Relaxed surfaces of USeO6 (P21/c)

Miller indices refer to the conventional cell with roughly a = 6.9 Å, b = 5.5 Å, c = 13.3 Å, beta = 103.8°. A slab's termination, or an adsorbate's site, needn't be the most stable one. Unless it was free, the lattice is the bulk crystal's, which may come from another functional.

A (001) slab (24 O, 4 Se and 4 U atoms), relaxed in r2SCAN+rVV10:
32
Lattice="5.4667 0 0 0 6.8746 0 0 0 27.8594" pbc="T T F"
O 1.019 4.726 7.786
O 2.296 1.349 8.531
O 4.117 3.673 8.597
O 4.526 6.36 8.706
Se 5.283 4.875 8.815
U 3.788 1.559 9.429
O 5.313 1.912 10.349
O 0.294 4.72 10.41
O 2.572 2.874 11.032
O 3.176 0.077 11.087
U 1.049 3.257 12
O 1.085 0.947 12.509
Se 2.388 6.822 12.529
O 1.884 5.279 12.7
O 4.98 3.493 12.825
O 3.424 0.335 13.726
O 2.042 2.918 14.134
O 0.487 6.634 15.035
O 3.582 4.847 15.16
Se 3.079 3.305 15.331
O 4.382 2.305 15.35
U 4.418 6.87 15.86
O 2.895 0.378 16.827
O 2.291 3.176 16.773
O 5.173 5.407 17.45
O 0.154 1.341 17.511
U 1.679 1.694 18.43
Se 0.184 5.251 19.044
O 0.941 3.767 19.154
O 3.171 1.903 19.328
O 1.349 6.454 19.263
O 4.447 5.401 20.073

A (110) slab (72 O, 12 Se and 12 U atoms), relaxed in r2SCAN+rVV10 with the first 32 atoms held:
96
Lattice="8.7832 0 0 -2.5455 13.07 0 0 0 27.7085" pbc="T T F"
O 6.255 5.016 11.937
O -1.667 10.186 12.129
O 4.672 11.49 12.322
Se 4.666 4.961 12.366
O 0.507 5.281 12.374
O 2.476 7.707 12.413
O 5.882 1.036 12.5
Se 1.503 1.312 12.782
O 4.259 3.452 12.865
O 0.557 0.023 13.122
O 3.016 1.029 13.324
U -0.695 4.373 13.28
O 0.886 2.622 13.555
O 4.357 6.007 13.584
O 4.803 9.062 13.625
U 6.474 10.842 13.704
U 5.144 1.565 14.005
O 6.816 3.345 14.083
O 7.261 6.401 14.125
O 1.949 9.785 14.154
U 3.53 8.034 14.429
O -0.181 11.378 14.385
O 2.278 12.385 14.586
O -1.424 8.955 14.843
Se 1.333 11.095 14.926
O 5.736 11.372 15.208
O 0.359 4.701 15.295
O 2.328 7.126 15.334
Se 6.952 7.446 15.343
O 6.946 0.917 15.386
O 4.502 2.221 15.58
O 5.364 7.392 15.771
O -1.73 11.927 7.58
O 0.834 5.593 7.782
Se -0.852 5.619 8
O 1.561 11.248 7.987
O 3.777 6.053 8.138
O 0.162 1.945 8.201
Se 4.817 1.822 8.347
O -1.103 12.485 8.449
O 4.003 3.297 8.586
O -1.155 7.062 8.902
U 2.66 5.04 9.057
O 7.685 4.421 9.161
O 3.842 0.769 9.252
O 6.191 1.97 9.335
O -0.614 9.855 9.402
U 1.098 11.619 9.649
U -0.417 2.35 9.824
O 1.483 3.929 9.888
O 1.816 7.025 9.92
O 5.391 10.402 9.948
O 3.292 12.033 10.097
U 7.006 8.721 10.238
O 5.721 13.023 10.303
O 2.036 9.592 10.563
Se 4.775 11.749 10.696
O 3.797 5.329 11.031
O 5.827 7.735 11.093
Se 1.596 8.115 11.107
O 1.507 1.571 11.16
O 0.498 11.943 11.277
O 7.851 2.836 11.505
O -0.009 8.08 11.525
O 2.845 4.327 16.184
O 3.767 9.571 16.204
O 2.337 0.464 16.432
O 1.328 10.837 16.549
Se 1.239 4.292 16.602
O 5.791 4.672 16.615
O -0.961 7.079 16.678
Se 6.843 0.658 17.013
O 0.799 2.816 17.145
O 3.352 12.455 17.406
U 4.613 3.686 17.471
O 8.326 0.375 17.611
O 6.228 2.006 17.761
O 1.019 5.382 17.789
O 1.352 8.478 17.821
U 3.252 10.057 17.885
U 1.737 0.788 18.059
O 3.449 2.552 18.306
O 5.428 10.437 18.373
O 3.934 7.987 18.548
O -1.007 11.638 18.456
U 0.176 7.368 18.652
O 3.99 5.345 18.806
O -1.167 9.11 19.123
O 1.393 12.992 19.26
Se -1.982 10.585 19.362
O 2.673 10.462 19.507
O -0.941 6.354 19.571
O 1.274 1.16 19.721
Se 3.687 6.788 19.709
O 2.001 6.814 19.927
O 4.566 0.48 20.128

A (100) slab (48 O, 8 Se and 8 U atoms), relaxed in r2SCAN+rVV10:
64
Lattice="5.4667 0 0 0 13.3156 0 0 0 27.7796" pbc="T T F"
O 1.701 0.346 7.356
O 1.032 7.004 7.356
O 3.969 5.147 8.277
O 4.231 11.805 8.277
O 2.942 2.637 8.642
O 5.258 9.294 8.642
U 2.536 0.184 8.886
U 0.197 6.842 8.886
O 1.376 4.779 9.024
O 1.357 11.436 9.024
Se 2.919 4.203 9.141
Se 5.281 10.861 9.141
O 0.783 0.681 10.301
O 1.95 7.339 10.301
O 3.448 0.174 10.375
O 4.752 6.832 10.375
O 3.332 4.26 10.727
O 4.868 10.917 10.727
O 4.878 2.321 11.792
O 3.322 8.979 11.792
Se 0.364 0.993 11.877
Se 2.369 7.651 11.877
O 0.407 5.046 12.256
O 2.326 11.704 12.256
O 3.195 6.409 12.543
O 5.005 13.067 12.543
O 1.691 1.272 12.809
U 4.325 4.391 12.776
O 1.043 7.929 12.809
U 3.875 11.048 12.776
O 2.809 3.643 13.445
O 5.391 10.301 13.445
O 0.076 3.015 14.335
O 2.657 9.673 14.335
U 1.592 2.267 15.003
O 4.424 5.386 14.97
U 1.142 8.925 15.003
O 3.776 12.044 14.97
O 0.462 0.249 15.237
O 2.272 6.907 15.237
O 3.141 1.612 15.524
O 5.059 8.27 15.524
Se 3.097 5.664 15.903
Se 5.103 12.322 15.903
O 2.144 4.337 15.987
O 0.589 10.995 15.987
O 0.599 2.398 17.053
O 2.135 9.056 17.053
O 0.714 6.484 17.405
O 2.019 13.141 17.405
O 3.516 5.977 17.479
O 4.684 12.635 17.479
Se 0.185 2.454 18.639
Se 2.548 9.112 18.639
O 4.11 1.879 18.756
O 4.091 8.537 18.756
U 5.269 6.473 18.893
U 2.931 13.131 18.893
O 0.208 4.021 19.138
O 2.525 10.679 19.138
O 1.236 1.511 19.503
O 1.497 8.169 19.503
O 4.435 6.311 20.423
O 3.765 12.969 20.423

A (001) slab (48 O, 8 Se and 8 U atoms), relaxed in r2SCAN+rVV10 with the first 34 atoms held:
64
Lattice="5.4667 0 0 0 6.8746 0 0 0 40.7717" pbc="T T F"
O 3.452 0.343 13.693
O 2.015 2.91 14.166
O 0.466 6.597 15.07
O 3.511 4.861 15.192
O 4.349 2.342 15.4
Se 3.022 3.316 15.388
U 4.374 0.019 15.827
O 2.836 0.422 16.718
O 2.2 3.182 16.801
O 4.933 5.319 17.514
O 0.103 1.204 17.597
U 1.641 1.607 18.489
Se 0.289 5.184 18.928
O 1.616 6.159 18.915
O 0.778 3.64 19.124
O 3.199 1.903 19.245
O 4.748 5.591 20.149
O 0.718 1.284 20.622
O 2.268 4.971 21.527
O 4.689 3.235 21.648
Se 5.178 1.69 21.844
O 3.851 0.716 21.856
U 3.826 5.268 22.283
O 5.364 5.67 23.174
O 0.533 1.556 23.257
O 3.267 3.692 23.97
O 2.63 6.453 24.053
U 1.093 6.856 24.945
Se 2.444 3.558 25.384
O 1.118 4.533 25.371
O 1.955 2.013 25.58
O 5.001 0.277 25.701
O 3.452 3.965 26.606
O 2.015 6.532 27.078
O 1.028 4.735 7.843
O 2.29 1.372 8.533
O 4.115 3.687 8.628
O 4.528 6.374 8.737
Se 5.28 4.888 8.859
U 3.772 1.572 9.45
O 5.285 1.914 10.394
O 0.271 4.73 10.459
O 3.117 0.063 11.069
O 2.547 2.867 11.065
U 1.031 3.255 12.044
Se 2.372 6.819 12.533
O 1.067 0.939 12.55
O 1.884 5.277 12.737
O 4.963 3.498 12.869
O 0.503 3.376 27.903
O 3.583 1.598 28.035
Se 3.095 0.056 28.239
O 4.4 5.936 28.221
U 4.436 3.619 28.728
O 2.92 4.008 29.707
O 2.349 6.812 29.702
O 5.196 2.145 30.313
O 0.182 4.961 30.378
U 1.694 5.303 31.322
Se 0.187 1.986 31.913
O 0.938 0.5 32.034
O 1.352 3.187 32.144
O 3.176 5.502 32.239
O 4.439 2.139 32.929
